Relaxed structures: Pm-3n Nb3Sn(110) on P-62m NaO(10-10)

2 cells of Nb3Sn(110) on 3 of NaO(10-10), with [1-10] along [1-213]; the film is strained by +1.8% and −0.1% in the plane and −0.8% along its normal. The learned potential PET-MAD placed the film on the substrate, for up to three pairs of terminations. DFT then relaxed up to 6 Å on each side of the interface, with the rest of the substrate held and the rest of the film rigid, and the same atoms of each slab alone.

The interface (72 Na, 48 Nb, 72 O and 16 Sn atoms), relaxed in r2SCAN+rVV10:
208
Lattice="4.4 6.1055 0 -8.8 6.1055 0 0 0 50.4" pbc="T T F"
Na -2.2 4.462 7.648
Na 2.2 4.462 7.648
Na -2.2 10.568 7.648
O -8.051 6.067 7.848
O -3.651 6.067 7.848
O 0.749 6.067 7.848
Na -0.001 2.004 7.893
O -5.159 6.072 7.863
O -0.759 6.072 7.863
O 3.641 6.072 7.863
Na -4.401 8.11 7.893
Na -0.001 8.11 7.893
O -2.965 3.062 9.416
O -1.442 3.068 9.411
O 1.435 3.062 9.416
O -5.842 9.173 9.411
O -2.965 9.168 9.416
O -1.442 9.173 9.411
Na -6.604 6.925 9.495
Na -2.203 6.925 9.495
Na 2.196 6.925 9.495
Na -4.401 4.878 9.576
Na -0.001 4.878 9.576
Na -4.401 10.984 9.576
Na -0.001 2.133 11.079
Na -4.401 8.239 11.079
Na -0.001 8.239 11.079
O -8.033 6.117 11.296
O -5.167 6.115 11.3
O -3.633 6.117 11.296
O -0.767 6.115 11.3
O 0.767 6.117 11.296
O 3.633 6.115 11.3
Na -2.2 4.172 11.44
Na 2.2 4.172 11.44
Na -2.2 10.277 11.44
Na -6.6 7.222 12.862
Na -2.2 7.222 12.862
Na 2.2 7.222 12.862
O -3.628 3.053 13.034
O -0.772 3.053 13.034
O 0.772 3.053 13.034
O -5.172 9.158 13.034
O -3.628 9.158 13.034
O -0.772 9.158 13.034
Na -4.4 5.189 13.21
Na 0 5.189 13.21
Na -4.4 11.295 13.21
Na 0 1.832 14.797
Na -2.2 3.872 14.797
Na 2.2 3.872 14.797
O -7.362 6.106 14.797
O -5.838 6.106 14.797
O -2.962 6.105 14.797
O -1.438 6.105 14.797
O 1.438 6.105 14.797
O 2.962 6.105 14.797
Na -4.4 7.938 14.797
Na 0 7.938 14.797
Na -2.2 9.977 14.797
Na -4.4 5.189 16.383
Na 0 5.189 16.383
Na -4.4 11.295 16.383
O -3.628 3.053 16.559
O -0.772 3.053 16.559
O 0.772 3.053 16.559
O -5.172 9.158 16.559
O -3.628 9.158 16.559
O -0.772 9.158 16.559
Na -6.6 7.222 16.731
Na -2.2 7.222 16.731
Na 2.2 7.222 16.731
Na -2.2 4.17 18.15
Na 2.2 4.17 18.15
Na -2.2 10.275 18.15
O -8.028 6.106 18.322
O -5.172 6.106 18.322
O -3.628 6.106 18.322
O -0.772 6.105 18.322
O 0.772 6.105 18.322
O 3.628 6.105 18.322
Na 0 2.137 18.497
Na -4.4 8.242 18.497
Na 0 8.242 18.497
O -2.962 3.053 20.084
O -1.438 3.053 20.084
O 1.438 3.053 20.084
Na -4.4 4.885 20.084
Na 0 4.885 20.084
Na -6.6 6.925 20.084
Na -2.2 6.924 20.084
Na 2.2 6.924 20.084
O -5.838 9.158 20.084
O -2.962 9.158 20.084
O -1.438 9.158 20.084
Na -4.4 10.991 20.084
Na 0 2.137 21.671
Na -4.4 8.242 21.671
Na 0 8.242 21.671
O -8.028 6.106 21.847
O -5.172 6.106 21.847
O -3.628 6.106 21.847
O -0.772 6.105 21.847
O 0.772 6.105 21.847
O 3.628 6.105 21.847
Na -2.2 4.17 22.019
Na 2.2 4.17 22.019
Na -2.2 10.275 22.019
Na 2.2 7.19 23.346
Na -2.331 7.239 23.449
O -3.639 3.084 23.545
Na -6.567 7.255 23.543
O -0.749 2.992 23.574
O -0.771 9.222 23.555
O 0.774 2.989 23.729
Na 0.006 5.109 23.715
O -5.133 9.141 23.711
Na -4.456 5.266 23.844
O -3.606 9.129 23.802
Na -4.32 11.301 23.855
Na -0.058 7.77 25.042
Na -2.193 3.828 25.135
O -1.456 5.965 25.128
Na 2.378 3.98 25.305
O 1.324 6.024 25.313
O 2.828 6.141 25.265
Na -0.226 1.737 25.394
O -2.945 5.978 25.413
O -5.966 6.171 25.441
O -7.48 6.079 25.611
Na -1.87 10.014 25.584
Na -4.365 7.649 26.148
O -0.189 8.892 26.945
O -1.23 3.069 27.025
Na 0.38 4.816 27.03
Na -1.684 6.878 27.085
Na 1.616 7.405 27.189
Na -3.363 4.694 27.324
Na -3.845 10.56 27.445
Na -7.365 7.561 27.453
O -2.785 8.636 27.839
O 2.542 4.619 28.19
O -5.296 7.831 28.311
Nb -1.009 9.15 28.687
Nb -1.188 3.173 28.958
O 0.903 2.878 29.149
Nb -5.675 5.964 29.15
Nb 3.408 6.03 29.26
Nb -3.456 7.865 29.652
Nb -5.789 9.228 29.855
Nb 0.956 4.795 30.079
Nb -1.272 6.154 30.093
Nb -3.866 4.649 30.617
Nb 0.458 1.544 30.735
Nb 1.57 7.751 30.707
Nb -2.974 10.864 30.774
Sn -1.214 8.566 31.666
Sn -1.24 3.865 31.834
Sn -5.583 6.955 31.795
Sn 3.159 5.442 31.921
Nb -2.847 6.236 32.629
Nb 0.396 6.236 32.626
Nb -3.936 9.252 32.607
Nb 1.492 3.117 32.666
Nb -3.444 3.133 33.599
Nb -5.64 4.659 33.646
Nb -7.795 6.204 33.638
Nb -1.222 1.65 33.673
Nb -0.678 4.682 34.534
Nb 2.635 4.67 34.536
Nb -5.078 7.735 34.534
Nb -1.765 7.723 34.536
Sn 0.977 2.385 35.452
Sn -3.423 5.438 35.452
Sn 0.977 6.964 35.453
Sn -3.423 10.017 35.453
Nb -1.765 3.142 36.37
Nb -6.165 6.195 36.37
Nb 3.722 6.21 36.371
Nb -0.678 9.263 36.371
Nb 0.976 4.674 37.323
Nb -1.225 6.201 37.295
Nb -3.424 7.727 37.323
Nb -5.625 9.254 37.295
Nb 0.439 1.625 38.278
Nb -3.961 4.678 38.278
Nb 1.516 7.729 38.276
Nb -2.884 10.782 38.276
Sn -1.228 3.902 39.135
Sn 3.184 5.448 39.133
Sn -5.628 6.954 39.135
Sn -1.216 8.501 39.133
Nb 1.566 3.216 40.095
Nb 0.388 6.142 40.095
Nb -2.834 6.269 40.095
Nb -4.012 9.195 40.095
Nb -1.221 1.623 41.008
Nb -3.425 3.152 40.976
Nb -5.622 4.676 41.008
Nb -7.825 6.205 40.976
Nb -0.731 4.615 41.927
Nb 2.687 4.754 41.929
Nb -5.131 7.668 41.927
Nb -1.713 7.807 41.929
Sn 1 2.411 42.828
Sn -3.4 5.464 42.828
Sn 0.956 6.947 42.83
Sn -3.444 10 42.83

The strained slab of Pm-3n Nb3Sn(110) alone (48 Nb and 16 Sn atoms), relaxed in r2SCAN+rVV10:
64
Lattice="4.4 6.1055 0 -8.8 6.1055 0 0 0 26.88" pbc="T T F"
Nb -1.594 3.284 6.563
Nb 3.684 6.001 6.563
Nb -5.994 6.337 6.563
Nb -0.716 9.054 6.563
Nb 1.044 4.644 7.52
Nb -1.157 6.169 7.511
Nb -3.356 7.697 7.52
Nb -5.557 9.221 7.511
Nb 0.459 1.545 8.047
Nb -3.941 4.598 8.047
Nb 1.628 7.741 8.047
Nb -2.772 10.794 8.047
Sn -1.19 3.831 9.279
Sn 3.277 5.454 9.279
Sn -5.59 6.884 9.279
Sn -1.123 8.507 9.279
Nb 1.598 3.137 10.068
Nb 0.489 6.149 10.068
Nb -2.802 6.19 10.068
Nb -3.911 9.201 10.068
Nb -1.157 1.59 11.114
Nb -3.357 3.116 11.089
Nb -5.557 4.643 11.114
Nb -7.757 6.169 11.089
Nb -0.613 4.649 11.986
Nb 2.7 4.638 11.987
Nb -5.013 7.702 11.986
Nb -1.7 7.69 11.987
Sn 1.042 2.352 12.903
Sn -3.358 5.405 12.903
Sn 1.042 6.932 12.904
Sn -3.358 9.984 12.904
Nb -1.701 3.11 13.821
Nb -6.101 6.163 13.821
Nb 3.787 6.178 13.822
Nb -0.613 9.231 13.822
Nb -1.161 6.168 14.746
Nb -5.561 9.221 14.746
Nb 1.041 4.642 14.774
Nb -3.359 7.694 14.774
Nb 0.504 1.592 15.729
Nb -3.896 4.645 15.729
Nb 1.58 7.697 15.727
Nb -2.82 10.749 15.727
Sn -1.164 3.869 16.586
Sn 3.248 5.416 16.584
Sn -5.564 6.922 16.586
Sn -1.152 8.469 16.584
Nb 1.631 3.184 17.546
Nb 0.453 6.11 17.546
Nb -2.769 6.237 17.546
Nb -3.947 9.163 17.546
Nb -3.36 3.12 18.427
Nb -7.76 6.173 18.427
Nb -1.157 1.59 18.459
Nb -5.557 4.643 18.459
Nb -0.666 4.583 19.378
Nb 2.752 4.722 19.38
Nb -5.066 7.635 19.378
Nb -1.648 7.774 19.38
Sn 1.064 2.378 20.279
Sn -3.336 5.431 20.279
Sn 1.021 6.915 20.281
Sn -3.379 9.967 20.281
